Relaxed point defects in Se2ZnLi2 (Pmn21)

Each is one defect in a periodic cell, named by the atoms that it adds and removes. Nearby atoms may have rearranged, and its site needn't be the most stable one. Unless it was free, the lattice is the bulk crystal's, which may come from another functional.

Li in place of one Se atom (Li21Se19Zn10, charge +2, atomic moments summing to 0.3 μB), relaxed in r2SCAN+rVV10:
50
Lattice="-8.117 0 5.9677 0 8.2349 -5.9677 -4.0585 -8.2349 -5.9677" pbc="T T T"
Se -6.093 -0.977 -8.964
Li -3.996 2.076 -8.122
Li -4.059 -5.441 -7.792
Li -6.113 -3.271 -7.731
Li -2.105 4.97 -7.718
Zn -3.982 -1.019 -7.501
Zn -8.051 -0.964 -7.395
Se -4.076 -3.167 -6.355
Se -8.122 -3.161 -6.336
Se -4.027 -7.301 -5.993
Se -4.055 0.871 -5.963
Se -8.051 0.937 -5.941
Li -4.05 -5.057 -4.775
Li -10.134 -2.867 -4.814
Li -6.076 -2.917 -4.766
Li -4.15 3.156 -4.788
Li -8.064 -5.045 -4.719
Li -7.965 3.229 -4.692
Zn -5.997 -7.299 -4.555
Zn -10.092 0.89 -4.601
Zn -2.025 0.916 -4.61
Zn -6.062 0.81 -4.498
Li -1.474 5.372 -4.544
Se -2.025 3.108 -3.45
Se -10.127 -5.132 -3.353
Se -6.046 -5.191 -3.272
Se -10.128 3.052 -3.335
Se -6.024 2.883 -3.236
Se -1.943 -1.015 -3.05
Se -6.018 -1.112 -2.992
Se -10.143 -0.99 -3.028
Li -6.035 4.968 -1.953
Li -8.121 -5.464 -1.754
Li -10.128 -3.223 -1.779
Li -8.094 2.708 -1.818
Li -3.998 2.765 -1.796
Zn -8.087 -1.022 -1.687
Li -5.957 -3.272 -1.621
Zn -4.004 -0.971 -1.647
Se -8.091 5.054 -0.457
Se -8.102 -3.129 -0.345
Se -8.07 0.829 -0.016
Se -3.996 0.867 0.002
Li -8.052 3.099 1.134
Li -10.231 -3 1.18
Li -7.843 -1.373 1.364
Li -4.139 -1.301 1.383
Zn -6.051 1.001 1.427
Se -6.024 -0.895 3.026
Zn -8.119 -0.964 4.471

Li in place of one Se atom (Li21Se19Zn10, charge -2, atomic moments summing to 0.4 μB), relaxed in r2SCAN+rVV10:
50
Lattice="-8.117 0 5.9677 0 8.2349 -5.9677 -4.0585 -8.2349 -5.9677" pbc="T T T"
Zn -4.532 0.198 -10.83
Se -5.98 -0.895 -8.887
Li -4.122 -5.341 -7.741
Li -6.039 -3.124 -7.703
Li -4.053 2.889 -7.736
Li -1.944 5.148 -7.631
Zn -4.007 -0.998 -7.458
Zn -8.049 -0.873 -7.519
Se -8.074 -3.076 -6.264
Se -4.016 -3.187 -6.229
Se -4.108 0.974 -5.96
Se -8.222 0.953 -5.868
Li -4.082 3.24 -4.784
Li -1.983 5.565 -4.75
Li -4.057 -5.281 -4.709
Li -8.003 -5.182 -4.718
Li -6.052 -2.989 -4.667
Li -10.073 -2.862 -4.657
Li -8.144 3.178 -4.676
Zn -6.148 0.944 -4.536
Zn -2.099 0.935 -4.536
Zn -10.393 0.904 -4.438
Se -2.062 3.178 -3.377
Se -6.046 -5.144 -3.259
Se -6.091 3.142 -3.316
Se -10.113 -5.181 -3.24
Se -10.091 3.184 -3.196
Se -6.168 -1 -3.043
Se -2.086 -0.895 -2.965
Se -10.042 -1.035 -2.816
Li -4.091 3.002 -1.795
Li -8.015 -5.471 -1.728
Li -6.072 -3.23 -1.741
Zn -4.156 -0.899 -1.654
Li -8.076 2.9 -1.667
Li -6.092 5.12 -1.7
Li -10.068 -3.255 -1.648
Zn -8.062 -0.956 -1.452
Zn -1.848 1.11 -0.634
Se -4.045 -2.997 -0.297
Se -8.058 -3.101 -0.212
Se -4.365 1.076 -0.246
Se -8.038 5.162 -0.222
Se -8.161 0.961 0.06
Li -10.158 -2.848 1.329
Li -6.042 -2.776 1.298
Li -8.078 3.229 1.257
Zn -6.121 0.891 1.472
Se -6.028 -0.918 3.048
Li -8.116 -0.769 4.543

Li in place of one Se atom (Li21Se19Zn10, charge -4, atomic moments summing to 0.4 μB), loosely relaxed in r2SCAN+rVV10:
50
Lattice="-8.117 0 5.9677 0 8.2349 -5.9677 -4.0585 -8.2349 -5.9677" pbc="T T T"
Li -3.986 -0.823 -10.78
Se -5.968 -0.976 -8.995
Li -6.042 -3.13 -7.673
Zn -8.013 -0.939 -7.662
Li -4.081 -5.365 -7.612
Li -4.047 3.056 -7.648
Li -1.885 5.273 -7.561
Zn -4.039 -0.951 -7.498
Se -8.097 -3.13 -6.293
Se -4.078 -3.033 -6.179
Se -4.064 5.255 -6.188
Se -8.018 0.859 -6.027
Se -4.047 1.051 -6.003
Zn -5.342 -6.931 -5.833
Li -7.853 -5.221 -4.711
Li -8.414 2.944 -4.691
Li -4.115 3.233 -4.707
Li -9.992 -2.985 -4.638
Li -6.103 -2.896 -4.616
Zn -6.081 0.908 -4.621
Li -2.058 5.327 -4.643
Li -4.011 -5.108 -4.509
Zn -2.094 0.933 -4.524
Se -10.043 -5.186 -3.303
Se -6.172 3.085 -3.307
Se -2.089 3.114 -3.285
Se -6.056 -4.953 -3.11
Se -2.174 -0.959 -3.067
Se -10.166 -1.018 -2.97
Se -6.186 -0.924 -2.969
Se -10.129 3.304 -3.026
Li -8.033 -5.424 -1.696
Li -10.183 -3.216 -1.682
Li -4.141 2.884 -1.724
Li -6.173 5.145 -1.676
Li -6.117 -3.085 -1.633
Zn -4.121 -0.854 -1.605
Li -8.16 2.909 -1.617
Zn -8.224 -0.949 -1.536
Se -8.168 -3.089 -0.208
Se -4.204 0.994 -0.096
Se -8.048 5.112 -0.07
Zn -10.87 -6.857 -0.002
Se -8.18 0.936 0.05
Li -6.133 -2.941 1.273
Li -10.198 -2.916 1.38
Zn -6.079 0.853 1.408
Li -8.083 3.137 1.361
Se -5.967 -1.074 2.871
Zn -8.103 -0.013 4.38

Zn in place of one Se atom (Li20Se19Zn11, charge +4), loosely relaxed in r2SCAN+rVV10:
50
Lattice="-8.117 0 5.9677 0 8.2349 -5.9677 -4.0585 -8.2349 -5.9677" pbc="T T T"
Se -6.057 -0.925 -8.936
Li -4.037 2.023 -8.15
Li -1.974 4.955 -7.874
Li -4.056 -5.407 -7.805
Li -6.103 -3.256 -7.683
Zn -8.1 -1.029 -7.277
Zn -3.742 -0.996 -7.289
Se -8.125 -3.187 -6.282
Se -4.051 -3.145 -6.347
Se -3.951 -7.253 -6.048
Se -8.116 0.938 -5.988
Se -4.077 0.926 -5.927
Li -4.024 -4.999 -4.772
Li -10.165 -2.904 -4.761
Li -6.051 -2.878 -4.794
Li -8.165 3.112 -4.799
Li -4.059 3.109 -4.754
Zn -5.881 -7.222 -4.657
Li -8.101 -5.098 -4.716
Zn -10.092 0.861 -4.551
Zn -6.139 0.897 -4.583
Zn -2.002 0.932 -4.608
Li -1.45 5.364 -4.412
Se -10.154 -5.196 -3.376
Se -6.086 3.088 -3.38
Se -2.04 3.094 -3.373
Se -6.056 -5.203 -3.335
Se -10.163 3.025 -3.334
Se -2.002 -1.015 -3.06
Se -10.156 -1.022 -3.02
Se -6.124 -1.012 -3.034
Zn -4.068 -0.464 -2.077
Li -6.172 -3.251 -1.892
Li -8.12 2.737 -1.854
Li -8.124 -5.48 -1.799
Li -10.128 -3.291 -1.81
Li -4.069 2.929 -1.839
Li -6.081 4.954 -1.72
Zn -8.149 -0.994 -1.584
Se -8.091 -3.164 -0.4
Se -8.167 5.097 -0.403
Se -8.167 0.908 -0.09
Se -4.049 0.81 -0.015
Li -10.141 -2.929 1.141
Li -8.118 3.106 1.132
Zn -6.34 0.965 1.422
Li -6.631 -2.888 1.498
Zn -4.049 -0.68 1.851
Se -6.085 -0.975 2.999
Zn -8.366 -0.945 4.592

Zn in place of one Se atom (Li20Se19Zn11, charge -2), loosely relaxed in r2SCAN+rVV10:
50
Lattice="-8.117 0 5.9677 0 8.2349 -5.9677 -4.0585 -8.2349 -5.9677" pbc="T T T"
Se -6.085 -0.955 -8.882
Li -4.077 -5.732 -7.735
Li -6.104 -3.193 -7.691
Li -4.06 2.92 -7.697
Li -1.928 5.161 -7.671
Zn -4.061 -1.017 -7.5
Zn -8.09 -0.901 -7.514
Se -4.09 -3.258 -6.264
Se -4.033 5.184 -6.282
Se -8.132 -3.078 -6.234
Se -4.059 0.967 -5.997
Zn -4.055 -7.605 -5.87
Se -7.979 0.97 -5.933
Zn -6.048 -7.261 -4.73
Li -8.117 -5.055 -4.679
Li -6.059 -2.906 -4.662
Li -10.146 -2.78 -4.691
Zn -10.191 0.995 -4.694
Li -8.13 3.157 -4.654
Li -4.035 3.205 -4.731
Li -2.011 5.492 -4.718
Li -4.057 -5.354 -4.578
Zn -2.071 0.923 -4.559
Zn -6.025 0.925 -4.525
Se -10.155 -5.186 -3.263
Se -6.067 3.106 -3.272
Se -2.043 3.072 -3.286
Se -6.138 -5.069 -3.202
Se -2.179 -1.045 -3.166
Se -10.088 3.141 -3.159
Se -6.139 -0.948 -2.955
Se -10.128 -0.96 -2.902
Li -8.11 -5.386 -1.687
Li -10.161 -3.214 -1.713
Li -6.114 -3.145 -1.693
Li -4.076 2.913 -1.714
Li -6.131 5.147 -1.703
Zn -4.066 -0.869 -1.592
Li -8.093 2.948 -1.648
Zn -8.163 -0.926 -1.497
Se -8.136 -3.093 -0.233
Se -8.091 5.28 -0.236
Se -4.187 1.022 -0.055
Se -8.157 0.992 0.026
Li -6.052 -2.935 1.221
Li -10.24 -3.007 1.266
Li -8.116 3.285 1.262
Zn -6.116 0.907 1.4
Se -5.932 -1.055 2.819
Zn -8.106 -0.415 4

Zn in place of one Se atom (Li20Se19Zn11, charge -4), loosely relaxed in r2SCAN+rVV10:
50
Lattice="-8.117 0 5.9677 0 8.2349 -5.9677 -4.0585 -8.2349 -5.9677" pbc="T T T"
Se -5.902 -0.897 -8.865
Li -6.05 -3.145 -7.8
Li -4.082 2.902 -7.724
Li -1.906 4.952 -7.693
Li -4.173 -5.289 -7.622
Zn -7.915 -1 -7.537
Zn -3.987 -0.956 -7.475
Se -3.979 5.194 -6.315
Se -8.077 -3.157 -6.219
Se -4.06 -3.12 -6.204
Se -4.01 1.016 -5.98
Se -7.987 0.904 -5.933
Li -1.728 6.265 -5.12
Li -4.135 -5.331 -4.657
Li -6.102 -2.989 -4.653
Li -10.143 -2.934 -4.689
Li -8.1 3.084 -4.666
Li -3.944 3.29 -4.728
Li -8.132 -5.286 -4.637
Zn -10.179 0.795 -4.633
Zn -2.001 0.871 -4.565
Zn -5.993 0.932 -4.545
Se -2.044 2.997 -3.259
Se -6.044 3.107 -3.334
Se -6.097 -5.083 -3.201
Se -2.33 -1.181 -3.248
Se -10.082 2.973 -3.201
Se -10.118 -5.155 -3.145
Se -6.22 -0.991 -3.022
Se -10.063 -1.035 -2.895
Li -4.077 2.916 -1.758
Li -8.048 -5.409 -1.691
Li -10.124 -3.231 -1.66
Li -6.073 -3.173 -1.72
Li -6.088 5.242 -1.736
Zn -4.178 -0.876 -1.637
Li -8.015 2.675 -1.586
Zn -8.142 -0.913 -1.423
Zn -0.836 -0.701 -1.395
Se -8.023 4.874 -0.294
Se -8.089 -3.156 -0.213
Se -4.362 1.033 -0.222
Zn -11.938 -7.37 -0.128
Zn -2.012 1.279 -0.009
Se -8.057 0.81 0.197
Li -6.012 -2.898 1.212
Li -10.175 -3.15 1.256
Li -8.065 3.044 1.332
Se -5.595 -1.065 2.755
Zn -6.967 0.691 3.578

Zn in place of one Se atom (Li20Se19Zn11, charge -3, atomic moments summing to 0.5 μB), loosely relaxed in r2SCAN+rVV10:
50
Lattice="-8.117 0 5.9677 0 8.2349 -5.9677 -4.0585 -8.2349 -5.9677" pbc="T T T"
Se -5.957 -0.942 -8.988
Li -4.094 -5.164 -7.73
Li -6.082 -3.128 -7.724
Li -4.084 2.854 -7.745
Li -1.993 4.996 -7.723
Zn -7.952 -0.967 -7.566
Zn -4.002 -0.915 -7.568
Se -4.032 5.13 -6.33
Se -8.094 -3.127 -6.237
Se -4.063 -3.065 -6.241
Se -7.965 0.938 -5.97
Se -4.025 0.979 -5.979
Li -1.969 5.403 -4.75
Li -8.136 -5.26 -4.691
Li -4.055 -5.226 -4.662
Li -6.108 -2.972 -4.671
Li -10.137 -2.815 -4.723
Zn -10.161 0.943 -4.671
Li -8.076 3.132 -4.693
Li -4.036 3.209 -4.748
Zn -1.984 0.89 -4.588
Zn -6.012 0.912 -4.53
Se -6.084 -5.141 -3.281
Se -6.046 3.08 -3.286
Se -2.023 3.114 -3.337
Se -10.123 -5.105 -3.208
Se -10.067 3.054 -3.219
Se -2.267 -1.106 -3.148
Se -6.203 -0.995 -3.011
Se -10.068 -0.944 -2.95
Li -6.094 -3.216 -1.769
Li -6.073 5.234 -1.777
Li -8.059 -5.394 -1.741
Li -10.113 -3.168 -1.709
Li -4.006 2.849 -1.728
Zn -4.186 -0.868 -1.614
Li -8.056 2.74 -1.637
Zn -8.142 -0.864 -1.449
Zn -0.712 -0.792 -1.273
Se -8.095 -3.121 -0.26
Se -8.085 5.075 -0.339
Zn -11.956 -7.23 -0.177
Se -4.199 0.97 -0.123
Se -8.049 0.884 0.16
Zn -1.953 0.609 0.678
Li -10.155 -3.029 1.246
Li -6.038 -2.886 1.195
Li -8.019 3.106 1.247
Se -5.641 -1.044 2.738
Zn -6.934 0.739 3.593

One interstitial Li atom (Li41Se40Zn20, charge +1), relaxed in r2SCAN+rVV10:
101
Lattice="8.117 -8.2349 -5.9677 8.117 8.2349 -5.9677 12.1755 0 5.9677" pbc="T T T"
Se 18.26 -0.953 -8.941
Se 14.21 -0.949 -8.928
Li 14.209 -3.186 -7.691
Li 12.176 2.83 -7.693
Li 16.235 2.819 -7.689
Zn 12.178 -0.918 -7.52
Zn 16.235 -0.911 -7.518
Zn 20.236 -0.924 -7.485
Se 12.183 -3.074 -6.264
Se 16.244 -3.072 -6.264
Se 12.154 5.146 -6.272
Se 20.31 0.96 -5.96
Se 8.106 -7.253 -5.941
Se 8.118 0.957 -5.943
Se 12.175 0.954 -5.948
Se 16.243 0.964 -5.945
Se 24.362 0.989 -5.928
Li 8.116 -5.009 -4.703
Li 12.157 -5.001 -4.703
Li 16.24 -4.997 -4.692
Li 10.152 -2.827 -4.716
Li 14.205 -2.817 -4.719
Li 18.277 -2.814 -4.717
Li 22.327 -2.833 -4.703
Li 8.11 3.198 -4.713
Li 12.145 3.169 -4.717
Li 16.238 3.184 -4.696
Li 20.329 3.174 -4.718
Li 14.062 5.283 -4.678
Li 10.134 5.389 -4.709
Zn 10.121 -7.288 -4.509
Zn 10.147 0.924 -4.544
Zn 14.203 0.911 -4.548
Zn 18.279 0.912 -4.548
Zn 22.329 0.918 -4.524
Zn 26.387 0.938 -4.502
Se 6.101 -5.129 -3.257
Se 10.136 -5.13 -3.26
Se 14.206 -5.134 -3.277
Se 18.274 -5.126 -3.279
Se 6.089 3.088 -3.275
Se 10.134 3.08 -3.279
Se 14.194 3.08 -3.288
Se 18.283 3.078 -3.289
Se 22.332 3.079 -3.282
Se 10.171 -0.951 -2.967
Se 22.329 -0.954 -2.964
Se 6.062 -0.945 -2.959
Se 14.213 -0.947 -2.96
Se 18.277 -0.945 -2.966
Se 14.222 7.28 -2.979
Li 12.178 -5.388 -1.727
Li 16.245 -5.376 -1.714
Li 20.307 -5.369 -1.716
Li 6.082 -3.173 -1.707
Li 10.154 -3.173 -1.709
Li 14.231 -3.18 -1.728
Li 18.281 -3.172 -1.718
Li 22.328 -3.187 -1.722
Li 12.166 2.845 -1.739
Li 16.239 2.818 -1.736
Li 20.306 2.823 -1.729
Li 4.059 2.865 -1.726
Li 8.112 2.874 -1.736
Li 10.144 5.038 -1.732
Li 14.215 5.016 -1.719
Li 18.268 5.018 -1.719
Li 22.312 5.027 -1.737
Zn 8.117 -0.856 -1.649
Zn 16.25 -0.914 -1.551
Zn 20.303 -0.913 -1.55
Zn 4.041 -0.909 -1.526
Zn 12.197 -0.917 -1.543
Zn 16.243 7.328 -1.459
Se 12.202 -3.093 -0.309
Se 16.251 -3.077 -0.298
Se 20.303 -3.068 -0.292
Se 12.187 5.157 -0.313
Se 16.24 5.15 -0.301
Se 20.285 5.157 -0.302
Se 8.12 -3.002 -0.216
Se 4.015 0.981 0.018
Se 8.114 0.971 0.038
Se 12.205 0.971 0.009
Se 16.238 0.959 0.024
Li 16.249 -5.009 1.276
Li 10.3 -2.947 1.29
Li 14.225 -2.843 1.257
Li 18.274 -2.828 1.258
Li 12.199 3.221 1.255
Li 16.238 3.197 1.264
Li 18.266 5.399 1.27
Li 8.12 -1.099 1.448
Zn 14.222 0.931 1.447
Zn 18.266 0.931 1.431
Zn 6.003 0.991 1.441
Zn 10.228 0.993 1.446
Se 14.208 3.091 2.689
Se 10.143 -0.953 2.992
Se 14.208 -0.954 3.01
Zn 12.236 -0.913 4.474

Zn in place of one Li atom (Li39Se40Zn21, charge +1), relaxed in r2SCAN+rVV10:
100
Lattice="8.117 -8.2349 -5.9677 8.117 8.2349 -5.9677 12.1755 0 5.9677" pbc="T T T"
Se 14.259 3.016 -9.174
Se 14.184 -0.991 -8.926
Se 18.265 -0.984 -8.931
Li 14.185 -3.229 -7.683
Li 12.148 2.836 -7.665
Zn 16.225 -0.949 -7.562
Zn 16.23 2.894 -7.644
Zn 12.153 -0.943 -7.508
Zn 20.3 -0.931 -7.519
Se 12.148 -3.102 -6.251
Se 16.222 -3.072 -6.266
Se 12.164 5.153 -6.262
Se 8.106 -7.294 -5.957
Se 8.103 0.944 -5.955
Se 12.16 0.95 -5.96
Se 16.231 0.998 -6.032
Se 20.308 0.952 -5.954
Se 24.356 0.953 -5.941
Li 8.107 -5.056 -4.759
Li 12.156 -5.052 -4.705
Li 16.216 -5.048 -4.725
Li 14.188 -2.851 -4.716
Li 18.259 -2.853 -4.723
Li 22.316 -2.853 -4.716
Li 10.107 -2.809 -4.732
Li 8.102 3.188 -4.714
Li 12.156 3.194 -4.709
Li 16.235 3.194 -4.659
Li 20.319 3.198 -4.714
Li 10.13 5.37 -4.71
Li 14.176 5.372 -4.707
Zn 10.121 -7.393 -4.556
Zn 26.383 0.836 -4.554
Zn 10.13 0.919 -4.551
Zn 14.172 0.938 -4.552
Zn 18.292 0.938 -4.548
Zn 22.329 0.905 -4.52
Se 14.184 -5.163 -3.29
Se 18.247 -5.164 -3.301
Se 6.075 3.065 -3.279
Se 10.132 3.066 -3.283
Se 14.196 3.076 -3.288
Se 18.275 3.079 -3.29
Se 22.343 3.078 -3.282
Se 10.077 -5.216 -3.21
Se 6.066 -0.955 -2.969
Se 10.158 -0.958 -2.974
Se 18.244 -0.951 -2.996
Se 22.315 -0.974 -2.962
Se 14.226 -0.949 -2.994
Se 14.21 7.26 -2.964
Li 20.277 -5.412 -1.753
Li 18.257 -3.205 -1.754
Li 12.2 -5.399 -1.701
Li 16.23 -5.409 -1.735
Li 6.032 -3.161 -1.747
Li 10.201 -3.16 -1.75
Li 14.227 -3.197 -1.739
Li 22.311 -3.216 -1.738
Li 4.039 2.823 -1.733
Li 8.105 2.816 -1.731
Li 12.163 2.831 -1.727
Li 16.235 2.833 -1.72
Li 20.304 2.834 -1.723
Li 10.139 5.014 -1.724
Li 14.203 5.027 -1.719
Li 18.26 5.032 -1.724
Li 22.312 5.039 -1.73
Zn 8.114 -0.88 -1.625
Zn 12.205 -0.91 -1.561
Zn 16.24 -0.915 -1.555
Zn 20.275 -0.918 -1.572
Zn 16.239 7.307 -1.55
Zn 4.033 -0.911 -1.543
Se 8.118 -3.154 -0.355
Se 12.198 -3.081 -0.309
Se 16.252 -3.089 -0.3
Se 20.281 -3.093 -0.315
Se 12.171 5.144 -0.304
Se 16.233 5.145 -0.301
Se 20.288 5.145 -0.299
Se 8.101 0.915 0.02
Se 4.04 0.955 0.034
Se 12.168 0.951 0.014
Se 16.222 0.953 0.012
Li 18.283 -2.803 1.235
Li 12.168 3.193 1.248
Li 16.247 -5.047 1.253
Li 10.182 -2.864 1.252
Li 14.225 -2.841 1.253
Li 16.223 3.192 1.256
Li 18.256 5.364 1.257
Zn 6.073 0.897 1.442
Zn 10.142 0.907 1.424
Zn 14.197 0.912 1.427
Zn 18.246 0.919 1.417
Se 14.192 3.072 2.679
Se 10.137 -0.975 2.988
Se 14.2 -0.962 2.999
Zn 12.164 -0.936 4.399

Li in place of one Zn atom (Li41Se40Zn19, charge -1), relaxed in r2SCAN+rVV10:
100
Lattice="8.117 -8.2349 -5.9677 8.117 8.2349 -5.9677 12.1755 0 5.9677" pbc="T T T"
Se 14.21 -0.972 -8.944
Se 18.264 -0.968 -8.936
Li 14.216 -3.218 -7.708
Li 16.234 2.849 -7.666
Li 12.195 2.863 -7.698
Zn 12.185 -0.92 -7.521
Zn 16.236 -0.936 -7.518
Zn 20.297 -0.922 -7.528
Se 12.187 -3.097 -6.29
Se 16.237 -3.095 -6.271
Se 12.177 5.151 -6.274
Se 8.116 -7.283 -5.951
Se 12.191 0.969 -5.977
Se 20.289 0.954 -5.954
Se 24.348 0.953 -5.955
Se 8.116 0.947 -5.942
Se 16.237 0.929 -5.95
Li 16.23 -5.065 -4.71
Li 8.118 -5.034 -4.708
Li 12.173 -5.048 -4.717
Li 14.205 -2.852 -4.714
Li 18.261 -2.857 -4.712
Li 22.324 -2.853 -4.721
Li 10.171 -2.834 -4.71
Li 8.118 3.177 -4.715
Li 12.18 3.199 -4.72
Li 16.233 3.177 -4.718
Li 20.287 3.204 -4.715
Li 10.155 5.38 -4.72
Li 14.25 5.379 -4.747
Zn 10.157 -7.319 -4.541
Zn 10.167 0.868 -4.528
Zn 14.201 0.906 -4.545
Zn 18.261 0.907 -4.539
Zn 22.321 0.915 -4.542
Zn 26.382 0.919 -4.536
Se 6.087 -5.161 -3.291
Se 10.142 -5.163 -3.289
Se 14.184 -5.139 -3.267
Se 18.275 -5.142 -3.267
Se 6.086 3.072 -3.299
Se 10.148 3.074 -3.299
Se 14.196 3.056 -3.273
Se 18.269 3.053 -3.269
Se 22.324 3.076 -3.288
Se 6.056 -0.988 -2.999
Se 10.187 -0.99 -3.001
Se 14.232 -0.965 -2.978
Se 18.279 -0.969 -2.966
Se 22.329 -0.965 -2.971
Se 14.199 7.274 -2.973
Li 12.157 -5.373 -1.723
Li 16.227 -5.393 -1.739
Li 20.296 -5.396 -1.728
Li 6.135 -3.16 -1.727
Li 10.108 -3.162 -1.728
Li 14.192 -3.191 -1.728
Li 18.27 -3.2 -1.723
Li 22.326 -3.206 -1.735
Li 4.066 2.818 -1.736
Li 8.116 2.795 -1.725
Li 12.165 2.813 -1.733
Li 16.229 2.828 -1.737
Li 20.298 2.818 -1.723
Li 10.144 5.019 -1.737
Li 14.202 5.029 -1.747
Li 18.266 5.029 -1.744
Li 22.329 5.04 -1.732
Zn 4.076 -0.92 -1.606
Zn 12.165 -0.92 -1.607
Zn 16.243 -0.918 -1.556
Zn 16.227 7.314 -1.566
Li 8.123 -0.93 -1.529
Zn 20.301 -0.915 -1.545
Se 8.12 -3.173 -0.286
Se 12.175 -3.079 -0.297
Se 16.231 -3.091 -0.313
Se 20.302 -3.086 -0.3
Se 12.176 5.144 -0.305
Se 16.234 5.144 -0.31
Se 20.293 5.142 -0.306
Se 4.061 0.943 0.014
Se 12.159 0.942 0.014
Se 8.115 0.989 0.035
Se 16.223 0.961 0.004
Li 16.238 -5.037 1.249
Li 10.103 -2.858 1.225
Li 14.201 -2.839 1.247
Li 12.17 3.18 1.249
Li 16.237 3.184 1.245
Li 18.264 5.374 1.247
Li 18.247 -2.831 1.257
Zn 6.119 0.933 1.417
Zn 10.109 0.925 1.416
Zn 14.19 0.902 1.41
Zn 18.247 0.863 1.446
Se 14.206 3.074 2.675
Se 10.134 -0.963 2.998
Se 14.182 -0.959 2.996
Zn 12.16 -0.919 4.405

One Li vacancy (Li39Se40Zn20, charge -1), relaxed in r2SCAN+rVV10:
99
Lattice="8.117 -8.2349 -5.9677 8.117 8.2349 -5.9677 12.1755 0 5.9677" pbc="T T T"
Se 14.157 3.073 -9.217
Se 18.252 -0.947 -8.951
Se 14.201 -0.949 -8.948
Li 16.23 2.832 -7.832
Li 14.19 -3.18 -7.695
Li 12.163 2.834 -7.702
Zn 12.179 -0.918 -7.524
Zn 16.223 -0.919 -7.543
Zn 20.273 -0.906 -7.537
Se 12.168 -3.074 -6.254
Se 16.229 -3.08 -6.267
Se 12.163 5.163 -6.254
Se 8.113 -7.247 -5.955
Se 8.103 0.969 -5.952
Se 16.219 0.967 -5.975
Se 12.159 0.957 -5.94
Se 20.288 0.957 -5.949
Se 24.363 0.97 -5.947
Li 12.175 -5.035 -4.69
Li 16.244 -5.034 -4.714
Li 10.031 -3.001 -4.684
Li 14.197 -2.842 -4.709
Li 18.256 -2.833 -4.708
Li 22.316 -2.832 -4.703
Li 8.106 3.194 -4.711
Li 12.162 3.2 -4.715
Li 16.22 3.2 -4.749
Li 20.276 3.2 -4.721
Li 10.128 5.404 -4.716
Li 14.204 5.401 -4.719
Zn 18.242 0.918 -4.555
Zn 10.084 -7.227 -4.535
Zn 10.126 0.899 -4.533
Zn 14.201 0.915 -4.547
Zn 22.334 0.922 -4.543
Zn 26.441 1.005 -4.523
Se 10.185 -5.164 -3.254
Se 14.23 -5.152 -3.284
Se 18.264 -5.15 -3.283
Se 6.079 3.082 -3.275
Se 10.136 3.077 -3.276
Se 14.197 3.087 -3.289
Se 18.241 3.09 -3.299
Se 22.289 3.088 -3.286
Se 6.09 -0.98 -2.979
Se 10.134 -0.981 -2.977
Se 14.198 -0.952 -2.961
Se 18.251 -0.937 -2.973
Se 22.327 -0.939 -2.967
Se 14.201 7.284 -2.967
Li 12.18 -5.4 -1.739
Li 16.248 -5.387 -1.715
Li 6.075 -3.226 -1.727
Li 10.151 -3.23 -1.729
Li 14.215 -3.197 -1.722
Li 18.272 -3.18 -1.721
Li 22.309 -3.178 -1.713
Li 8.106 2.849 -1.724
Li 12.167 2.844 -1.726
Li 16.226 2.84 -1.733
Li 20.271 2.836 -1.734
Li 4.046 2.851 -1.71
Li 14.2 5.046 -1.732
Li 18.257 5.041 -1.735
Li 22.315 5.038 -1.726
Li 10.137 5.055 -1.737
Li 20.287 -5.33 -1.614
Zn 4.066 -0.909 -1.554
Zn 8.111 -0.916 -1.558
Zn 12.159 -0.917 -1.562
Zn 20.288 -0.958 -1.528
Zn 16.237 -0.917 -1.548
Zn 16.233 7.339 -1.548
Se 8.113 -3.069 -0.303
Se 12.184 -3.069 -0.292
Se 16.243 -3.073 -0.29
Se 20.287 -3.073 -0.314
Se 20.282 5.127 -0.308
Se 12.17 5.155 -0.303
Se 16.228 5.154 -0.303
Se 4.045 0.961 0.019
Se 8.116 0.963 0.015
Se 12.171 0.96 0.018
Se 16.226 0.965 0.023
Li 10.136 -2.835 1.247
Li 16.231 -5.032 1.28
Li 18.372 -3 1.286
Li 14.212 -2.84 1.261
Li 12.173 3.2 1.272
Li 16.225 3.203 1.264
Li 18.262 5.404 1.252
Zn 6.077 0.923 1.416
Zn 10.142 0.917 1.437
Zn 14.199 0.914 1.447
Zn 18.261 0.906 1.439
Se 14.198 3.086 2.691
Se 10.144 -0.963 3.003
Se 14.202 -0.966 3.009
Zn 12.173 -0.887 4.466
